Relaxed structures: Fm-3m NaCl(100) on R-3 CaSnO3(10-14)

6 cells of NaCl(100) on 2 of CaSnO3(10-14), with [001] along [1-210]; the film is strained by −0.9% and −2.3% in the plane and +0.9% along its normal. The learned potential PET-MAD placed the film on the substrate, for up to three pairs of terminations. DFT then relaxed up to 6 Å on each side of the interface, with the rest of the substrate held and the rest of the film rigid, and the same atoms of each slab alone.

The interface (28 Ca, 42 Cl, 42 Na, 84 O and 28 Sn atoms), relaxed in r2SCAN+rVV10:
224
Lattice="5.5036 0 0 0 16.2775 0 0 0 53.76" pbc="T T F"
O 3.832 0.21 7.344
O 3.832 8.349 7.344
O 5.064 5.6 7.969
O 5.064 13.739 7.969
O 0.91 1.284 8.055
O 0.91 9.422 8.055
Sn 5.427 7.565 8.314
Sn 5.427 15.704 8.314
Ca 5.488 3.33 8.425
Ca 5.488 11.469 8.425
Ca 2.918 5.326 8.729
Ca 2.918 13.464 8.729
Sn 2.73 0.902 8.866
Sn 2.73 9.041 8.866
O 3.362 2.914 9.066
O 3.362 11.053 9.066
O 1.753 7.175 9.197
O 1.753 15.313 9.197
O 4.33 8.088 9.963
O 4.33 16.227 9.963
O 1.128 4.163 10.194
O 1.128 12.302 10.194
O 2.09 1.298 10.869
O 3.705 5.09 10.921
O 2.09 9.437 10.869
O 3.705 13.229 10.921
Sn 2.743 3.206 11.136
Sn 2.743 11.345 11.136
Ca 2.737 7.132 11.402
Ca 2.737 15.271 11.402
Ca 0.01 0.783 11.668
Ca 0.01 8.922 11.668
Sn 0.004 4.688 11.846
Sn 0.004 12.827 11.846
O 4.544 2.817 12.055
O 4.544 10.956 12.055
O 0.659 6.604 12.16
O 0.659 14.743 12.16
O 1.628 3.708 12.806
O 1.628 11.846 12.806
O 3.876 7.909 13.187
O 3.876 16.048 13.187
O 4.838 5.008 13.846
O 4.838 13.147 13.846
O 0.962 0.671 13.908
O 0.962 8.81 13.908
Sn 0 6.93 14.137
Sn 0 15.069 14.137
Ca 0 2.704 14.334
Ca 0 10.842 14.334
Ca 2.752 4.496 14.637
Ca 2.752 12.634 14.637
Sn 2.752 0.269 14.833
Sn 2.752 8.408 14.833
O 3.418 2.191 15.124
O 1.79 6.528 15.063
O 3.418 10.33 15.124
O 1.79 14.667 15.063
O 4.379 7.429 15.783
O 4.379 15.568 15.783
O 1.124 3.492 16.165
O 1.124 11.63 16.165
O 2.086 0.591 16.824
O 2.086 8.73 16.824
O 3.713 4.393 16.885
O 3.713 12.531 16.885
Sn 2.752 2.513 17.115
Sn 2.752 10.652 17.115
Ca 2.752 6.425 17.311
Ca 2.752 14.564 17.311
Ca 0 0.079 17.614
Ca 0 8.217 17.614
Sn 0 3.991 17.811
Sn 0 12.13 17.811
O 4.542 2.111 18.04
O 4.542 10.25 18.04
O 0.666 5.913 18.102
O 0.666 14.052 18.102
O 1.628 3.012 18.761
O 1.628 11.151 18.761
O 3.876 7.213 19.142
O 3.876 15.352 19.142
O 4.838 4.312 19.802
O 4.838 12.451 19.802
O 0.962 8.114 19.863
O 0.962 16.253 19.863
Sn 0 6.234 20.093
Sn 0 14.373 20.093
Ca 0 2.008 20.289
Ca 0 10.147 20.289
Ca 2.752 3.8 20.592
Ca 2.752 11.939 20.592
Sn 2.752 7.713 20.788
Sn 2.752 15.851 20.788
O 1.79 5.833 21.018
O 1.79 13.972 21.018
O 3.418 1.496 21.079
O 3.418 9.634 21.079
O 4.379 6.734 21.739
O 4.379 14.872 21.739
O 1.124 2.796 22.12
O 1.124 10.935 22.12
O 2.11 8.046 22.782
O 3.719 11.82 22.829
O 2.084 16.184 22.758
O 3.727 3.696 22.878
Sn 2.747 1.821 23.077
Sn 2.755 9.967 23.086
Ca 2.701 13.823 23.203
Ca 2.788 5.737 23.288
Ca 0.035 7.522 23.527
Ca 5.489 15.68 23.492
Sn 0.018 3.293 23.797
Sn 5.502 11.437 23.773
O 4.542 1.424 24.013
O 0.7 5.205 24.05
O 4.57 9.556 23.979
O 0.622 13.353 24.016
O 1.629 2.346 24.719
O 1.646 10.526 24.75
O 3.818 14.651 24.919
O 4.014 6.566 25.018
O 0.885 15.591 25.658
O 1.095 7.474 25.806
O 4.79 11.773 25.792
O 4.928 3.598 25.864
Sn 0.14 5.582 26.046
Sn 5.413 13.747 25.969
Ca 5.293 1.162 26.239
Ca 5.455 9.396 26.193
Ca 2.783 3.111 26.516
Sn 2.688 15.194 26.525
Sn 2.944 7.081 26.669
Ca 2.737 11.309 26.655
O 3.1 0.839 26.783
O 1.989 5.221 26.834
O 1.68 13.37 26.906
O 3.391 9.008 27.016
O 4.331 14.504 27.507
O 4.549 6.177 27.623
Cl 0.753 10.088 28.755
Na 0.781 12.922 29.178
Na 0.28 7.074 29.419
Na 3.508 9.744 29.425
Cl 1.221 15.603 29.442
Cl 3.875 2.059 29.463
Na 3.672 4.79 29.464
Cl 3.504 12.357 29.51
Na 3.959 15.425 29.529
Cl 0.919 4.449 29.729
Cl 2.958 7.304 29.833
Na 1.133 1.897 29.904
Cl 0.813 12.702 32.241
Cl 3.533 9.974 32.35
Na 3.564 12.668 32.277
Cl 3.704 15.42 32.3
Na 3.69 1.89 32.38
Na 0.835 4.599 32.418
Cl 3.588 4.569 32.412
Cl 0.62 7.324 32.389
Na 0.785 10.007 32.402
Na 0.956 15.388 32.368
Cl 0.925 1.817 32.502
Na 3.392 7.266 32.481
Na 0.822 1.854 35.19
Cl 3.574 1.854 35.19
Cl 0.822 4.566 35.19
Na 3.574 4.566 35.19
Na 0.822 7.279 35.19
Cl 3.574 7.279 35.19
Cl 0.822 9.992 35.19
Na 3.574 9.992 35.19
Na 0.822 12.705 35.19
Cl 3.574 12.705 35.19
Cl 0.822 15.418 35.19
Na 3.574 15.418 35.19
Cl 0.822 1.854 37.989
Na 3.574 1.854 37.989
Na 0.822 4.566 37.989
Cl 3.574 4.566 37.989
Cl 0.822 7.279 37.989
Na 3.574 7.279 37.989
Na 0.822 9.992 37.989
Cl 3.574 9.992 37.989
Cl 0.822 12.705 37.989
Na 3.574 12.705 37.989
Na 0.822 15.418 37.989
Cl 3.574 15.418 37.989
Na 0.822 1.854 40.789
Cl 3.574 1.854 40.789
Cl 0.822 4.566 40.789
Na 3.574 4.566 40.789
Na 0.822 7.279 40.789
Cl 3.574 7.279 40.789
Cl 0.822 9.992 40.789
Na 3.574 9.992 40.789
Na 0.822 12.705 40.789
Cl 3.574 12.705 40.789
Cl 0.822 15.418 40.789
Na 3.574 15.418 40.789
Cl 0.827 1.856 43.574
Na 3.586 1.86 43.604
Na 0.834 4.573 43.604
Cl 3.578 4.569 43.574
Cl 0.827 7.281 43.574
Na 3.586 7.286 43.604
Na 0.834 9.999 43.604
Cl 3.578 9.994 43.574
Cl 0.827 12.707 43.574
Na 3.586 12.712 43.604
Na 0.834 15.425 43.604
Cl 3.578 15.42 43.574
Na 0.827 1.856 46.328
Na 3.579 4.569 46.328
Na 0.827 7.282 46.328
Na 3.579 9.995 46.328
Na 0.827 12.708 46.328
Na 3.579 15.421 46.328
Cl 3.579 1.855 46.44
Cl 0.827 4.568 46.44
Cl 3.579 7.281 46.44
Cl 0.827 9.993 46.44
Cl 3.579 12.706 46.44
Cl 0.827 15.419 46.44

The strained slab of Fm-3m NaCl(100) alone (42 Cl and 42 Na atoms), relaxed in r2SCAN+rVV10:
84
Lattice="5.5036 0 0 0 16.2775 0 0 0 30.24" pbc="T T F"
Cl 3.572 1.867 6.679
Cl 0.821 4.58 6.673
Cl 3.573 7.294 6.674
Cl 0.821 10.007 6.676
Cl 3.572 12.719 6.678
Cl 0.82 15.431 6.673
Na 0.822 1.868 6.789
Na 3.573 4.582 6.791
Na 0.821 7.295 6.79
Na 3.574 10.008 6.79
Na 0.82 12.72 6.789
Na 3.572 15.432 6.787
Cl 0.817 1.868 9.534
Na 3.568 1.867 9.5
Na 0.821 4.582 9.495
Cl 3.571 4.581 9.535
Cl 0.819 7.292 9.532
Na 3.571 7.294 9.496
Na 0.82 10.006 9.498
Cl 3.572 10.003 9.536
Cl 0.819 12.717 9.535
Na 3.571 12.718 9.501
Na 0.82 15.431 9.491
Cl 3.57 15.43 9.533
Na 0.816 1.866 12.318
Cl 3.568 1.866 12.318
Cl 0.816 4.579 12.318
Na 3.568 4.579 12.318
Na 0.816 7.292 12.318
Cl 3.568 7.292 12.318
Cl 0.816 10.005 12.318
Na 3.568 10.005 12.318
Na 0.816 12.718 12.318
Cl 3.568 12.718 12.318
Cl 0.816 15.431 12.318
Na 3.568 15.431 12.318
Cl 0.816 1.866 15.117
Na 3.568 1.866 15.117
Na 0.816 4.579 15.117
Cl 3.568 4.579 15.117
Cl 0.816 7.292 15.117
Na 3.568 7.292 15.117
Na 0.816 10.005 15.117
Cl 3.568 10.005 15.117
Cl 0.816 12.718 15.117
Na 3.568 12.718 15.117
Na 0.816 15.431 15.117
Cl 3.568 15.431 15.117
Na 0.816 1.866 17.916
Cl 3.568 1.866 17.916
Cl 0.816 4.579 17.916
Na 3.568 4.579 17.916
Na 0.816 7.292 17.916
Cl 3.568 7.292 17.916
Cl 0.816 10.005 17.916
Na 3.568 10.005 17.916
Na 0.816 12.718 17.916
Cl 3.568 12.718 17.916
Cl 0.816 15.431 17.916
Na 3.568 15.431 17.916
Cl 0.821 1.868 20.701
Na 3.58 1.873 20.732
Na 0.829 4.585 20.732
Cl 3.573 4.581 20.701
Cl 0.821 7.294 20.701
Na 3.58 7.298 20.732
Na 0.829 10.011 20.732
Cl 3.573 10.007 20.701
Cl 0.821 12.72 20.701
Na 3.58 12.724 20.732
Na 0.829 15.437 20.732
Cl 3.573 15.433 20.701
Na 0.822 1.869 23.456
Na 3.574 4.582 23.456
Na 0.822 7.294 23.456
Na 3.574 10.007 23.456
Na 0.822 12.72 23.456
Na 3.574 15.433 23.456
Cl 3.574 1.867 23.567
Cl 0.822 4.58 23.567
Cl 3.574 7.293 23.567
Cl 0.822 10.006 23.567
Cl 3.574 12.719 23.567
Cl 0.822 15.432 23.567
